Relaxed structures: Fm-3m Al(100) on Immm LiC(011)

8 cells of Al(100) on 5 of LiC(011), with [001] along [11-1]; the film is strained by +0.9% and +0.7% in the plane and −0.7% along its normal. The learned potential PET-MAD placed the film on the substrate, for up to three pairs of terminations. DFT then relaxed up to 6 Å on each side of the interface, with the rest of the substrate held and the rest of the film rigid, and the same atoms of each slab alone.

The interface (Al48C60Li60), relaxed in r2SCAN+rVV10:
168
Lattice="1.7909 3.5901 0 -14.3271 7.1802 0 0 0 44.8" pbc="T T F"
Li -0.001 1.251 6.506
Li -8.955 4.841 6.506
Li -5.373 4.841 6.506
Li -1.791 4.841 6.506
Li -10.746 8.431 6.506
C -3.583 3.341 6.886
C -0.001 3.341 6.886
C -12.538 6.932 6.886
C -8.956 6.932 6.886
C -5.374 6.931 6.886
C -7.163 4.223 7.769
C -3.581 4.223 7.769
C 0.001 4.223 7.769
C -12.535 7.813 7.769
C -8.954 7.813 7.769
Li -5.369 2.765 8.248
Li -1.788 2.765 8.248
Li -10.742 6.355 8.248
Li -7.16 6.355 8.248
Li -12.533 9.945 8.248
Li -7.165 4.46 9.96
Li -3.583 4.46 9.96
Li -0.002 4.46 9.96
Li -12.538 8.05 9.96
Li -8.956 8.05 9.96
C -5.376 3.019 10.439
C -1.795 3.019 10.439
C -10.749 6.609 10.439
C -7.167 6.609 10.439
C -12.54 10.199 10.439
C 0 0.268 11.363
C -5.373 3.858 11.363
C -1.791 3.858 11.363
C -10.745 7.448 11.363
C -7.164 7.448 11.363
Li -3.582 2.406 11.83
Li 0 2.406 11.83
Li -8.954 5.997 11.83
Li -5.373 5.997 11.83
Li -10.745 9.587 11.83
Li 0 0.515 13.538
Li -5.373 4.105 13.538
Li -1.791 4.105 13.538
Li -10.745 7.695 13.538
Li -7.164 7.695 13.538
C -3.582 2.654 14.005
C 0 2.654 14.005
C -8.954 6.244 14.005
C -5.373 6.244 14.005
C -10.745 9.834 14.005
C -3.582 3.493 14.934
C 0 3.493 14.934
C -12.536 7.083 14.934
C -8.954 7.083 14.934
C -5.373 7.083 14.934
Li -1.791 2.041 15.401
Li -10.745 5.632 15.401
Li -7.164 5.631 15.401
Li -3.582 5.631 15.401
Li -12.536 9.222 15.401
Li -7.164 3.74 17.11
Li -3.582 3.74 17.11
Li 0 3.74 17.11
Li -12.536 7.33 17.11
Li -8.954 7.33 17.11
C -1.791 2.288 17.576
C -10.745 5.878 17.576
C -7.164 5.878 17.576
C -3.582 5.878 17.576
C -12.536 9.469 17.576
C -5.373 3.127 18.506
C -1.791 3.127 18.506
C -10.745 6.718 18.506
C -7.164 6.717 18.506
C -12.536 10.308 18.506
Li 0 1.676 18.973
Li -8.954 5.266 18.973
Li -5.373 5.266 18.973
Li -1.791 5.266 18.973
Li -10.745 8.856 18.973
Li -5.373 3.374 20.681
Li -1.791 3.374 20.681
Li -10.745 6.965 20.681
Li -7.164 6.965 20.681
Li -12.536 10.555 20.681
C -3.582 1.923 21.148
C 0 1.923 21.148
C -8.954 5.513 21.148
C -5.373 5.513 21.148
C -10.745 9.104 21.148
C -3.589 2.762 22.073
C -0.024 2.763 22.075
C -5.356 6.336 22.091
C -12.535 6.372 22.058
C -8.939 6.362 22.061
Li -8.93 8.463 22.534
Li -1.811 1.311 22.624
Li -7.154 4.912 22.62
Li -3.582 4.876 22.577
Li -12.535 8.553 22.609
Li -3.604 2.807 24.191
Li -0.086 2.795 24.217
Li -12.531 6.531 24.184
Li -8.94 6.451 24.203
Li -5.311 6.475 24.258
C -8.849 8.487 24.697
C -1.854 1.528 24.849
C -7.089 5.139 24.831
C -3.525 5.107 24.768
C -12.619 8.872 24.841
C -10.821 5.985 25.285
Li -0.047 0.405 25.888
Li -1.932 3.981 25.896
Li -5.151 4.333 25.925
C -3.493 5.751 25.864
Li -7.191 7.844 25.918
Li -10.731 7.962 25.957
C -1.897 1.526 26.123
C -6.973 5.457 26.054
C -12.802 9.016 26.092
Al -3.685 6.207 27.936
Al -6.446 5.484 28.03
Al -13.298 9.133 28.046
Al -1.804 1.075 28.084
Al -2.787 3.679 28.437
Al -12.444 6.395 28.401
Al -9.83 7.279 28.508
Al -9.04 4.585 28.571
Al -0.015 0.137 30.217
Al -0.855 2.786 30.169
Al -7.141 3.621 30.217
Al -4.563 4.561 30.248
Al -3.616 1.863 30.283
Al -8.048 6.346 30.436
Al -11.678 8.212 30.369
Al -10.783 5.492 30.476
Al -1.811 0.994 32.273
Al 0.857 1.907 32.303
Al -5.383 2.753 32.29
Al -2.698 3.665 32.324
Al -6.274 5.453 32.326
Al -8.943 4.555 32.396
Al -12.587 6.401 32.367
Al -9.872 7.277 32.403
Al -0.018 0.087 34.373
Al -3.6 1.882 34.373
Al -0.913 2.78 34.373
Al -7.181 3.677 34.373
Al -4.495 4.575 34.373
Al -10.763 5.472 34.373
Al -8.077 6.37 34.373
Al -11.659 8.165 34.373
Al -1.812 0.983 36.374
Al 0.875 1.881 36.374
Al -5.394 2.779 36.374
Al -2.707 3.676 36.374
Al -8.975 4.573 36.374
Al -6.289 5.471 36.374
Al -12.557 6.369 36.374
Al -9.871 7.266 36.374
Al -0.021 0.085 38.391
Al -3.602 1.88 38.391
Al -0.916 2.778 38.391
Al -7.184 3.675 38.391
Al -4.498 4.573 38.391
Al -10.766 5.47 38.391
Al -8.08 6.368 38.391
Al -11.662 8.163 38.391

The strained slab of Fm-3m Al(100) alone (Al48), relaxed in r2SCAN+rVV10:
48
Lattice="1.7909 3.5901 0 -14.3271 7.1802 0 0 0 24" pbc="T T F"
Al -1.803 0.983 6.978
Al 0.884 1.88 6.978
Al -5.384 2.778 6.978
Al -2.698 3.675 6.978
Al -8.966 4.573 6.978
Al -6.28 5.47 6.978
Al -12.548 6.368 6.978
Al -9.862 7.265 6.978
Al -0.012 0.085 8.995
Al -3.594 1.88 8.995
Al -0.908 2.778 8.995
Al -7.176 3.675 8.995
Al -4.49 4.573 8.995
Al -10.758 5.47 8.995
Al -8.071 6.368 8.995
Al -11.653 8.163 8.995
Al -1.801 0.983 10.994
Al 0.885 1.88 10.994
Al -5.383 2.778 10.994
Al -2.697 3.675 10.994
Al -8.965 4.573 10.994
Al -6.279 5.47 10.994
Al -12.547 6.368 10.994
Al -9.861 7.266 10.994
Al -0.01 0.086 13.004
Al -3.592 1.881 13.004
Al -0.905 2.778 13.004
Al -7.173 3.676 13.004
Al -4.487 4.574 13.004
Al -10.755 5.471 13.004
Al -8.069 6.369 13.004
Al -11.651 8.164 13.004
Al -1.804 0.982 15.005
Al 0.883 1.88 15.005
Al -5.386 2.777 15.005
Al -2.699 3.675 15.005
Al -8.967 4.572 15.005
Al -6.281 5.47 15.005
Al -12.549 6.367 15.005
Al -9.863 7.265 15.005
Al -0.013 0.084 17.022
Al -3.594 1.879 17.022
Al -0.908 2.776 17.022
Al -7.176 3.674 17.022
Al -4.49 4.571 17.022
Al -10.758 5.469 17.022
Al -8.072 6.366 17.022
Al -11.653 8.161 17.022
